Relaxed structures: I4/mmm SrO2(001) on Pnma CaSnO3(010)

5 cells of SrO2(001) on 2 of CaSnO3(010), with [2-10] along [101]; the film is strained by +1.8% and −1.3% in the plane and +0.2% along its normal. The learned potential PET-MAD placed the film on the substrate, for up to three pairs of terminations. DFT then relaxed up to 6 Å on each side of the interface, with the rest of the substrate held and the rest of the film rigid, and the same atoms of each slab alone.

The interface (20 Ca, 120 O, 20 Sn and 30 Sr atoms), relaxed in r2SCAN+rVV10:
190
Lattice="5.5101 5.6828 0 -5.5101 5.6828 0 0 0 51.84" pbc="T T F"
O -2.284 2.615 6.715
O -0.472 5.455 6.717
O 5.038 5.455 6.717
O -2.284 8.298 6.715
Ca -0.125 3.196 6.905
Ca -2.627 6.036 6.905
Ca 2.883 6.036 6.905
Ca -0.126 8.879 6.905
O 1.038 1.751 8.281
O -3.792 4.591 8.282
O 1.718 4.591 8.282
O 1.038 7.433 8.281
Sn 2.738 2.852 8.673
Sn -5.492 5.694 8.674
Sn 0.018 5.694 8.674
Sn 2.738 8.534 8.673
O -1.047 3.944 9.094
O -1.706 6.785 9.094
O 3.804 6.785 9.094
O -1.047 9.626 9.094
O 2.184 3.063 10.648
O -4.939 5.904 10.648
O 0.571 5.904 10.648
O 2.184 8.746 10.648
Ca -0.071 2.531 10.661
Ca -2.684 5.372 10.662
Ca 2.826 5.372 10.662
Ca -0.071 8.214 10.661
O -1.087 3.982 12.19
O -1.668 6.824 12.19
O 3.842 6.824 12.19
O -1.087 9.665 12.19
Sn 0 0 12.616
Sn -2.755 2.841 12.616
Sn 2.755 2.841 12.616
Sn 0 5.683 12.616
O 1.087 1.7 13.041
O -3.842 4.542 13.041
O 1.668 4.542 13.041
O 1.087 7.383 13.041
O -2.185 2.624 14.587
Ca 0.077 3.147 14.587
O -0.57 5.465 14.587
O 4.94 5.465 14.587
Ca -2.832 5.989 14.587
Ca 2.678 5.989 14.587
O -2.185 8.307 14.587
Ca 0.077 8.83 14.587
O 1.087 1.7 16.133
O -3.842 4.542 16.133
O 1.668 4.542 16.133
O 1.087 7.383 16.133
Sn 0 0 16.558
Sn -2.755 2.841 16.558
Sn 2.755 2.841 16.558
Sn 0 5.683 16.558
O -1.087 3.982 16.984
O -1.668 6.824 16.984
O 3.842 6.824 16.984
O -1.087 9.665 16.984
Ca -0.077 2.535 18.53
O 2.185 3.059 18.53
Ca -2.678 5.377 18.53
Ca 2.832 5.377 18.53
O -4.94 5.9 18.53
O 0.57 5.9 18.53
Ca -0.077 8.218 18.53
O 2.185 8.742 18.53
O -1.663 6.837 20.036
O -1.101 3.97 20.072
O 3.847 6.822 20.082
O -1.097 9.69 20.057
Sn -5.502 5.682 20.496
Sn -0.017 5.678 20.482
Sn -2.748 8.527 20.489
Sn 2.749 8.509 20.509
O 1.109 1.692 20.936
O 1.651 4.538 20.909
O 1.074 7.374 20.928
O -3.846 4.522 20.951
O -0.68 5.46 22.412
O -2.119 8.344 22.438
O -2.215 2.56 22.506
Ca 0.046 3.113 22.501
O 4.999 5.514 22.483
Ca 2.683 5.935 22.454
Ca -2.901 6.001 22.499
Ca 0.145 8.837 22.523
O 1.525 4.483 23.885
O 1.233 1.672 23.977
O 1.164 7.223 23.965
O -3.895 4.413 24.074
Sn -0.149 5.708 24.328
Sn 2.812 2.962 24.368
Sn -5.432 5.737 24.446
Sn 2.776 8.438 24.498
O -1.037 3.918 24.766
O -1.125 9.801 24.849
O -1.715 6.891 24.901
O 4.042 6.883 25.055
O 1.755 3.946 26.447
O -4.568 6.076 26.531
O 2.06 7.826 26.495
Sr -0.384 2.789 26.913
Sr 3.805 5.163 27.105
O -1.479 4.997 27.155
O -0.572 8.671 27.203
Sr -2.566 7.305 27.579
O 2.891 7.523 27.709
O 0.4 0.586 27.926
Sr -3.841 4.067 27.881
Sr 0.591 6.262 27.858
O 1.776 3.862 27.957
O -1.636 5.308 28.598
O -0.356 8.338 28.631
O -0.49 2.827 30.245
O 3.917 5.18 30.241
O -3.786 4.007 30.278
O 0.777 6.186 30.276
O -2.785 7.433 30.256
Sr 1.726 3.963 31.019
Sr -1.569 5.121 30.998
Sr -4.913 6.284 31.027
Sr -0.516 8.565 31
Sr 2.847 7.416 31.079
O -0.489 2.864 31.748
O -3.796 4.001 31.748
O 3.919 5.137 31.748
O 0.613 6.274 31.748
O -2.693 7.41 31.748
O 1.714 4 33.576
O -1.592 5.137 33.576
O -4.898 6.273 33.576
O 2.816 7.41 33.576
O -0.49 8.546 33.576
Sr -0.49 2.864 34.325
Sr -3.796 4.001 34.325
Sr 3.918 5.138 34.325
Sr 0.612 6.274 34.325
Sr -2.694 7.411 34.325
O 1.715 4.001 35.075
O -1.591 5.137 35.075
O -4.897 6.274 35.075
O 2.817 7.41 35.075
O -0.489 8.547 35.075
O -0.49 2.864 36.903
O -3.796 4 36.903
O 3.918 5.137 36.903
O 0.612 6.273 36.903
O -2.694 7.41 36.903
Sr 1.714 4.001 37.652
Sr -1.592 5.137 37.652
Sr -4.898 6.274 37.652
Sr 2.816 7.411 37.652
Sr -0.49 8.547 37.652
O -0.489 2.864 38.402
O -3.796 4.001 38.402
O 3.919 5.137 38.402
O 0.613 6.274 38.402
O -2.693 7.41 38.402
O 1.714 4 40.229
O -1.592 5.137 40.229
O -4.898 6.273 40.229
O 2.816 7.41 40.229
O -0.49 8.546 40.229
Sr -0.496 2.867 40.968
Sr -3.802 4.004 40.968
Sr 3.912 5.141 40.968
Sr 0.606 6.277 40.968
Sr -2.7 7.414 40.968
O 1.706 4.008 41.72
O -1.6 5.145 41.72
O -4.906 6.281 41.72
O 2.808 7.418 41.72
O -0.498 8.555 41.72
O -0.494 2.861 43.558
O -3.8 3.998 43.558
O 3.914 5.134 43.558
O 0.608 6.271 43.558
O -2.698 7.407 43.558
Sr 1.71 3.997 44.268
Sr -1.596 5.134 44.268
Sr -4.902 6.27 44.268
Sr 2.812 7.407 44.268
Sr -0.494 8.544 44.268
O -0.493 2.859 45.066
O -3.799 3.996 45.066
O 3.915 5.133 45.066
O 0.609 6.269 45.066
O -2.697 7.406 45.066

The strained slab of I4/mmm SrO2(001) alone (60 O and 30 Sr atoms), relaxed in r2SCAN+rVV10:
90
Lattice="5.5101 5.6828 0 -5.5101 5.6828 0 0 0 32" pbc="T T F"
O 1.705 4.007 6.942
O -1.601 5.144 6.942
O -4.907 6.28 6.942
O 2.807 7.417 6.941
O -0.499 8.553 6.942
Sr -0.499 2.871 7.741
Sr -3.805 4.007 7.741
Sr 3.909 5.144 7.741
Sr 0.603 6.28 7.741
Sr -2.703 7.417 7.741
O 1.704 4.007 8.444
O -1.602 5.144 8.444
O -4.908 6.281 8.444
O 2.806 7.417 8.444
O -0.5 8.554 8.444
O -0.504 2.88 10.275
O -3.809 4.016 10.275
O 3.904 5.153 10.275
O 0.598 6.29 10.275
O -2.707 7.426 10.275
Sr 1.705 4.01 11.012
Sr -1.602 5.147 11.012
Sr -4.908 6.283 11.011
Sr 2.807 7.42 11.012
Sr -0.499 8.556 11.012
O -0.496 2.869 11.76
O -3.802 4.005 11.76
O 3.913 5.142 11.76
O 0.607 6.278 11.76
O -2.7 7.415 11.76
O 1.708 4.005 13.588
O -1.598 5.141 13.588
O -4.904 6.278 13.588
O 2.81 7.415 13.588
O -0.496 8.551 13.588
Sr -0.496 2.869 14.337
Sr -3.802 4.006 14.337
Sr 3.912 5.142 14.337
Sr 0.606 6.279 14.337
Sr -2.7 7.415 14.337
O 1.708 4.005 15.087
O -1.597 5.142 15.087
O -4.904 6.278 15.087
O 2.811 7.415 15.087
O -0.496 8.552 15.087
O -0.496 2.868 16.914
O -3.802 4.005 16.914
O 3.912 5.141 16.914
O 0.606 6.278 16.914
O -2.7 7.414 16.914
Sr 1.708 4.006 17.664
Sr -1.598 5.142 17.664
Sr -4.904 6.279 17.664
Sr 2.81 7.415 17.664
Sr -0.496 8.552 17.664
O -0.496 2.869 18.413
O -3.802 4.005 18.413
O 3.913 5.142 18.413
O 0.607 6.278 18.413
O -2.7 7.415 18.413
O 1.708 4.005 20.241
O -1.598 5.141 20.241
O -4.904 6.278 20.241
O 2.81 7.415 20.241
O -0.496 8.551 20.241
Sr -0.502 2.872 20.98
Sr -3.808 4.008 20.98
Sr 3.906 5.145 20.98
Sr 0.6 6.282 20.98
Sr -2.706 7.418 20.98
O 1.7 4.013 21.732
O -1.606 5.149 21.732
O -4.912 6.286 21.732
O 2.802 7.423 21.732
O -0.504 8.559 21.732
O -0.5 2.866 23.57
O -3.806 4.002 23.57
O 3.908 5.139 23.57
O 0.602 6.275 23.57
O -2.704 7.412 23.57
Sr 1.704 4.002 24.28
Sr -1.602 5.139 24.28
Sr -4.908 6.275 24.28
Sr 2.806 7.412 24.28
Sr -0.5 8.548 24.28
O -0.499 2.864 25.078
O -3.805 4.001 25.078
O 3.909 5.137 25.078
O 0.603 6.274 25.078
O -2.703 7.41 25.078

The interface (20 Ca, 120 O, 20 Sn and 30 Sr atoms), relaxed in r2SCAN+rVV10:
190
Lattice="5.5101 5.6828 0 -5.5101 5.6828 0 0 0 51.84" pbc="T T F"
O -1.015 3.949 6.69
O -1.742 6.789 6.691
O 3.768 6.789 6.691
O -1.015 9.632 6.69
Sn -2.663 2.871 7.102
Sn -0.091 5.712 7.102
Sn 5.419 5.712 7.102
Sn -2.663 8.554 7.102
O 1.173 1.613 7.44
O -3.928 4.454 7.441
O 1.582 4.454 7.441
O 1.173 7.296 7.44
Ca 0.101 3.129 8.973
Ca -2.856 5.971 8.973
Ca 2.654 5.971 8.973
Ca 0.101 8.812 8.973
O -2.178 2.624 9.056
O -0.577 5.465 9.056
O 4.933 5.465 9.056
O -2.178 8.307 9.056
O 1.091 1.69 10.559
O -3.847 4.531 10.561
O 1.663 4.531 10.561
O 1.09 7.373 10.559
Sn 0 5.676 11.015
Sn -2.755 8.518 11.014
Sn 2.755 8.518 11.014
Sn 0 11.359 11.015
O -1.087 3.982 11.438
O -1.668 6.824 11.438
O 3.842 6.824 11.438
O -1.087 9.665 11.438
Ca -0.077 2.535 12.984
O 2.185 3.059 12.984
Ca -2.678 5.377 12.984
Ca 2.832 5.377 12.984
O -4.94 5.9 12.984
O 0.57 5.9 12.984
Ca -0.077 8.218 12.984
O 2.185 8.742 12.984
O -1.087 3.982 14.53
O -1.668 6.824 14.53
O 3.842 6.824 14.53
O -1.087 9.665 14.53
Sn 0 0 14.955
Sn -2.755 2.841 14.955
Sn 2.755 2.841 14.955
Sn 0 5.683 14.955
O 1.087 1.7 15.38
O -3.842 4.542 15.38
O 1.668 4.542 15.38
O 1.087 7.383 15.38
O -2.185 2.624 16.926
Ca 0.077 3.147 16.926
O -0.57 5.465 16.926
O 4.94 5.465 16.926
Ca -2.832 5.989 16.926
Ca 2.678 5.989 16.926
O -2.185 8.307 16.926
Ca 0.077 8.83 16.926
O 1.087 1.7 18.472
O -3.842 4.542 18.472
O 1.668 4.542 18.472
O 1.087 7.383 18.472
Sn 0 0 18.898
Sn -2.755 2.841 18.898
Sn 2.755 2.841 18.898
Sn 0 5.683 18.898
O -1.087 3.982 19.323
O -1.668 6.824 19.323
O 3.842 6.824 19.323
O -1.087 9.665 19.323
O 2.135 3.067 20.84
Ca 2.841 5.37 20.85
Ca -0.021 8.261 20.827
Ca -0.118 2.494 20.883
Ca -2.688 5.376 20.87
O -4.982 5.839 20.866
O 0.604 5.965 20.865
O 2.249 8.747 20.884
O -1.014 4.043 22.437
O -1.664 6.814 22.433
O 3.779 6.788 22.434
O -1.104 9.568 22.395
Sn 2.669 2.802 22.787
Sn 0.072 5.768 22.836
Sn -2.685 2.903 22.888
Sn -0.033 11.312 22.857
O 0.923 1.745 23.089
O -3.776 4.607 23.179
O 1.723 4.607 23.247
O 1.138 7.479 23.325
Ca 0.211 3.316 24.615
Ca -2.608 5.867 24.614
Ca 2.84 6.176 24.633
Ca -0.386 8.688 24.622
O 4.906 5.257 24.749
O -1.988 2.734 24.825
O -2.588 8.164 24.775
O -0.366 5.687 24.854
O 1.965 7.081 26.847
O 0.884 3.791 26.884
O -2.653 5.12 26.886
O -1.266 8.465 27.038
O -0.289 0.502 27.111
Sr -0.259 6.091 27.401
Sr -1.5 2.735 27.487
Sr -3.558 7.377 27.818
Sr 3.089 4.993 27.919
Sr 0.813 9.687 27.918
O 1.897 7.263 28.336
O 0.74 3.892 28.367
O -2.448 5.092 28.366
O -1.276 8.465 28.534
O -0.27 0.595 28.614
O -1.413 2.804 30.307
O 3.021 5.006 30.326
O -0.244 6.16 30.307
O -3.544 7.336 30.32
O 0.881 9.583 30.326
Sr 0.805 3.905 31.042
Sr 1.936 7.303 31.042
Sr -0.269 0.528 31.071
Sr -2.448 5.052 31.056
Sr -1.348 8.426 31.073
O -1.369 2.774 31.803
O 3.039 5.047 31.803
O -0.267 6.184 31.803
O -3.573 7.32 31.803
O 0.835 9.593 31.803
O -0.268 0.501 33.631
O 0.834 3.91 33.631
O -2.472 5.047 33.631
O 1.936 7.32 33.631
O -1.37 8.457 33.631
Sr -1.37 2.774 34.381
Sr 3.038 5.048 34.381
Sr -0.268 6.184 34.381
Sr -3.574 7.321 34.381
Sr 0.834 9.594 34.381
O -0.267 0.501 35.13
O 0.835 3.911 35.13
O -2.471 5.047 35.13
O 1.937 7.32 35.13
O -1.369 8.457 35.13
O -1.37 2.774 36.958
O 3.038 5.047 36.958
O -0.268 6.183 36.958
O -3.574 7.32 36.958
O 0.834 9.593 36.958
Sr -0.268 0.501 37.707
Sr 0.834 3.911 37.707
Sr -2.472 5.047 37.707
Sr 1.937 7.321 37.707
Sr -1.37 8.457 37.707
O -1.369 2.774 38.457
O 3.039 5.047 38.457
O -0.267 6.184 38.457
O -3.573 7.32 38.457
O 0.835 9.593 38.457
O -0.268 0.501 40.285
O 0.834 3.91 40.285
O -2.472 5.047 40.285
O 1.936 7.32 40.285
O -1.37 8.457 40.285
Sr -1.375 2.777 41.023
Sr 3.033 5.05 41.023
Sr -0.274 6.187 41.023
Sr -3.58 7.323 41.023
Sr 0.829 9.597 41.023
O -0.276 0.509 41.775
O 0.826 3.918 41.775
O -2.48 5.055 41.775
O 1.928 7.328 41.775
O -1.378 8.464 41.775
O -1.374 2.771 43.613
O 3.034 5.044 43.613
O -0.272 6.181 43.613
O -3.578 7.317 43.613
O 0.83 9.59 43.613
Sr -0.272 0.498 44.324
Sr 0.83 3.907 44.324
Sr -2.476 5.044 44.324
Sr 1.932 7.317 44.324
Sr -1.374 8.454 44.324
O -1.372 2.769 45.121
O 3.036 5.043 45.121
O -0.27 6.179 45.121
O -3.576 7.316 45.121
O 0.832 9.589 45.121
